Relaxed crystal structures

Zn2WO5 (I41/amd), relaxed in r2SCAN:
{"group": "I4_1/amd", "origin": 2, "cell": {"a": 5.802, "c": 12.697}, "sites": [["Zn", "8c", 0, 0, 0], ["W", "4b", 0, 0.25, 0.375], ["O", "4a", 0, 0.75, 0.125], ["O", "16h", 0, 0.0051, 0.7015]]}

Zn2WO5 (P-1), relaxed in r2SCAN:
{"group": "P-1", "cell": {"a": 5.155, "b": 6.299, "c": 8.069, "alpha": 108.47, "beta": 91.63, "gamma": 57.46}, "sites": [["W", "2i", 0.8726, 0.195, 0.2166], ["Zn", "2i", 0.6825, 0.7353, 0.0639], ["Zn", "2i", 0.9589, 0.3393, 0.654], ["O", "2i", 0.7382, 0.1118, 0.9644], ["O", "2i", 0.4843, 0.4901, 0.2946], ["O", "2i", 1.0663, 0.2173, 0.4032], ["O", "2i", -0.019, 0.4236, 0.1411], ["O", "2i", 0.7955, -0.0467, 0.2504]]}

Zn2WO5 (P-1), no spin, relaxed in r2SCAN:
{"group": "P-1", "cell": {"a": 5.293, "b": 6.443, "c": 6.237, "alpha": 76.34, "beta": 110.7, "gamma": 102.86}, "sites": [["W", "2i", 0.0786, 0.1957, 0.8031], ["Zn", "2i", 0.5885, 0.7874, 0.5898], ["Zn", "2i", 0.7165, 0.3729, 1.001], ["O", "2i", 0.1445, 0.9096, 0.9519], ["O", "2i", 0.3395, 0.2828, 0.662], ["O", "2i", -0.0438, 0.45, 0.7824], ["O", "2i", 0.3849, 0.3036, 0.0955], ["O", "2i", 0.7774, 0.1032, 0.5699]]}

Zn2WO5 (C2/c), relaxed in r2SCAN:
{"group": "C2/c", "cell": {"a": 10.418, "b": 10.131, "c": 5.151, "beta": 129.48}, "sites": [["W", "4e", 0, 0.1039, 0.25], ["Zn", "8f", 0.3634, 0.9053, 0.8406], ["O", "8f", 0.1339, 0.9483, 0.6344], ["O", "8f", 0.1358, 0.2179, 0.5765], ["O", "4e", 0, 0.5192, 0.25]]}

Zn2WO5 (P21212), relaxed in r2SCAN:
{"group": "P2_12_12", "cell": {"a": 4.776, "b": 4.74, "c": 16.726}, "sites": [["W", "2a", 0, 0, 0.883], ["W", "2b", 0, 0.5, 0.2394], ["Zn", "2a", 0, 0, 0.0716], ["Zn", "2a", 0, 0, 0.3793], ["Zn", "2a", 0, 0, 0.6308], ["Zn", "2b", 0, 0.5, 0.4964], ["O", "4c", 0.3286, 0.7327, 0.0487], ["O", "4c", 0.8132, 0.7283, 0.1455], ["O", "4c", 0.3035, 0.7152, 0.2134], ["O", "4c", 0.8083, 0.7131, 0.3163], ["O", "4c", 0.737, 0.2489, 0.4372]]}

Zn2WO5 (C2221), relaxed in r2SCAN:
{"group": "C222_1", "cell": {"a": 4.679, "b": 17.08, "c": 4.651}, "sites": [["W", "4b", 0, 0.2982, 0.25], ["Zn", "4b", 0, 0.9333, 0.25], ["Zn", "4b", 0, 0.5617, 0.25], ["O", "8c", 0.2811, 0.2836, 0.9757], ["O", "8c", 0.1981, 0.3767, 0.4547], ["O", "4a", 0.7611, 0, 0]]}

Zn2WO5 (C2), relaxed in r2SCAN:
{"group": "C2", "cell": {"a": 4.648, "b": 80.43, "c": 4.833, "beta": 90.42}, "sites": [["W", "2a", 0, 0.0128, 0], ["W", "2a", 0, 0.085, 0], ["W", "2a", 0, 0.1571, 0], ["W", "2a", 0, 0.2289, 0], ["W", "2a", 0, 0.7991, 0], ["W", "2b", 0, 0.9875, 0.5], ["W", "2b", 0, 0.0585, 0.5], ["W", "2b", 0, 0.1306, 0.5], ["W", "2b", 0, 0.2027, 0.5], ["W", "2b", 0, 0.2769, 0.5], ["Zn", "2b", 0, 0.5228, 0.5], ["Zn", "2b", 0, 0.5947, 0.5], ["Zn", "2b", 0, 0.6668, 0.5], ["Zn", "2b", 0, 0.7397, 0.5], ["Zn", "2a", 0, 0.5486, 0], ["Zn", "2a", 0, 0.6207, 0], ["Zn", "2a", 0, 0.6927, 0], ["Zn", "2a", 0, 0.7625, 0], ["Zn", "2a", 0, 0.3279, 0], ["Zn", "2b", 0, 0.8269, 0.5], ["Zn", "2b", 0, 0.3543, 0.5], ["Zn", "2a", 0, 0.8535, 0], ["Zn", "2a", 0, 0.3803, 0], ["Zn", "2b", 0, 0.8802, 0.5], ["Zn", "2b", 0, 0.4066, 0.5], ["Zn", "2a", 0, 0.9067, 0], ["Zn", "2a", 0, 0.4327, 0], ["Zn", "2b", 0, 0.9333, 0.5], ["Zn", "2b", 0, 0.4582, 0.5], ["Zn", "2a", 0, 0.9606, 0], ["O", "4c", 0.2258, 0.0072, 0.6858], ["O", "4c", 0.2188, 0.0793, 0.6852], ["O", "4c", 0.2188, 0.1514, 0.6852], ["O", "4c", 0.2192, 0.2234, 0.6849], ["O", "4c", 0.218, 0.9928, 0.1988], ["O", "4c", 0.2187, 0.0643, 0.1851], ["O", "4c", 0.2188, 0.1364, 0.1851], ["O", "4c", 0.2182, 0.2084, 0.1839], ["O", "4c", 0.2529, 0.0269, 0.1545], ["O", "4c", 0.2556, 0.0989, 0.1556], ["O", "4c", 0.2557, 0.1709, 0.1554], ["O", "4c", 0.2577, 0.2427, 0.1578], ["O", "4c", 0.2156, 0.9716, 0.6938], ["O", "4c", 0.2562, 0.0448, 0.6549], ["O", "4c", 0.2557, 0.1168, 0.6555], ["O", "4c", 0.2558, 0.1889, 0.6548], ["O", "4c", 0.2352, 0.2617, 0.6606], ["O", "4c", 0.2629, 0.2808, 0.202], ["O", "4c", 0.2357, 0.2953, 0.7188], ["O", "4c", 0.2969, 0.3153, 0.1974], ["O", "4c", 0.2471, 0.3407, 0.7429], ["O", "4c", 0.252, 0.3671, 0.2476], ["O", "4c", 0.25, 0.3935, 0.7503], ["O", "4c", 0.2511, 0.4198, 0.2529], ["O", "4c", 0.2514, 0.4462, 0.7602]]}

Zn2WO5 (P-1), relaxed in r2SCAN:
{"group": "P-1", "cell": {"a": 5.139, "b": 5.546, "c": 7.667, "alpha": 108.03, "beta": 69.96, "gamma": 100.46}, "sites": [["W", "2i", 0.9275, 0.2334, 0.2067], ["Zn", "2i", 0.4189, 0.7597, 0.1074], ["Zn", "2i", 0.2788, 0.1473, 0.5273], ["O", "2i", 0.8439, 0.1095, 0.9653], ["O", "2i", 0.7327, 0.5016, 0.3139], ["O", "2i", -0.0031, 0.1681, 0.4068], ["O", "2i", 0.2661, 0.4055, 0.1161], ["O", "2i", 0.5759, 0.9861, 0.2962]]}

Zn2WO5 (Cmcm), relaxed in r2SCAN:
{"group": "Cmcm", "cell": {"a": 3.697, "b": 10.345, "c": 10.24}, "sites": [["W", "4c", 0, 0.17, 0.25], ["Zn", "8f", 0, 0.138, 0.5589], ["O", "4c", 0, 0.7039, 0.25], ["O", "8f", 0, 0.0459, 0.1227], ["O", "8f", 0, 0.3014, 0.102]]}

Zn2WO5 (P21/c), relaxed in r2SCAN:
{"group": "P2_1/c", "cell": {"a": 5.024, "b": 5.186, "c": 15.013, "beta": 103.78}, "sites": [["W", "4e", 0.1856, 0.0538, 0.1003], ["Zn", "4e", 0.7382, 0.5072, 0.0696], ["Zn", "4e", 0.1627, 0.5622, 0.2488], ["O", "4e", 0.1877, 0.8451, 1.0014], ["O", "4e", 0.4678, 0.9737, 0.1925], ["O", "4e", -0.0149, 0.2837, 0.1665], ["O", "4e", 0.3541, 0.3401, 0.0582], ["O", "4e", 0.9608, 0.7894, 0.1425]]}

Zn2WO5 (Pc), relaxed in r2SCAN:
{"group": "Pn", "cell": {"a": 6.791, "b": 8.858, "c": 6.39, "beta": 88.74}, "sites": [["W", "2a", 0.155, 0.8842, 0.95], ["W", "2a", 0.8254, 0.6178, 0.0461], ["Zn", "2a", 0.5517, 0.7403, 0.6282], ["Zn", "2a", 0.1306, 0.7172, 0.4462], ["Zn", "2a", 0.6456, 0.9706, 0.9657], ["Zn", "2a", 0.331, 0.5315, 0.0465], ["O", "2a", 0.8599, 0.8389, 0.0254], ["O", "2a", 0.1189, 0.6556, 0.9644], ["O", "2a", 0.4185, 0.8591, 0.8671], ["O", "2a", 0.5742, 0.6266, 0.1281], ["O", "2a", 0.1168, 0.084, 0.9624], ["O", "2a", 0.859, 0.4044, 0.0251], ["O", "2a", 0.2021, 0.8755, 0.2415], ["O", "2a", 0.7575, 0.6199, 0.7536], ["O", "2a", 0.0807, 0.869, 0.663], ["O", "2a", 0.9178, 0.6101, 0.3261]]}

Zn2WO5 (P-1), relaxed in r2SCAN+rVV10:
{"group": "P-1", "cell": {"a": 5.116, "b": 5.542, "c": 7.51, "alpha": 107.59, "beta": 69.97, "gamma": 99.82}, "sites": [["W", "2i", 0.9243, 0.2356, 0.2072], ["Zn", "2i", 0.4166, 0.756, 0.1106], ["Zn", "2i", 0.2761, 0.1499, 0.5296], ["O", "2i", 0.8523, 0.1097, 0.9568], ["O", "2i", 0.7245, 0.5027, 0.3068], ["O", "2i", 0.9853, 0.1812, 0.4192], ["O", "2i", 0.2657, 0.4039, 0.1167], ["O", "2i", 0.5758, 0.9906, 0.2954]]}

Zn2WO5 (P21/c), relaxed in r2SCAN:
{"group": "P2_1/c", "cell": {"a": 7.365, "b": 5.434, "c": 10.287, "beta": 112.24}, "sites": [["W", "4e", 0.7804, 0.0705, 0.1775], ["Zn", "4e", 0.4469, -0.0799, 0.626], ["Zn", "4e", 0.936, 0.7299, 0.9545], ["O", "4e", 0.8339, 0.1162, 0.3873], ["O", "4e", 0.022, 0.2406, 0.221], ["O", "4e", 0.584, 0.881, 0.2043], ["O", "4e", 0.7806, 0.924, 0.0216], ["O", "4e", 0.6275, 0.3341, 0.0957]]}

Zn2WO5 (C2/c), relaxed in r2SCAN:
{"group": "C2/c", "cell": {"a": 6.735, "b": 8.166, "c": 14.049, "beta": 93.03}, "sites": [["Zn", "4e", 0, 0.026, 0.25], ["Zn", "4e", 0, 0.6668, 0.25], ["Zn", "8f", 0.164, 0.1165, 0.5553], ["W", "8f", 0.1668, 0.3196, 0.102], ["O", "8f", 0.0317, 0.1417, 0.8528], ["O", "8f", 0.0871, 0.2532, 0.4388], ["O", "8f", 0.0928, 0.4979, 0.6545], ["O", "8f", 0.1984, 0.1724, 0.2028], ["O", "8f", 0.2463, 0.1017, 0.0168]]}
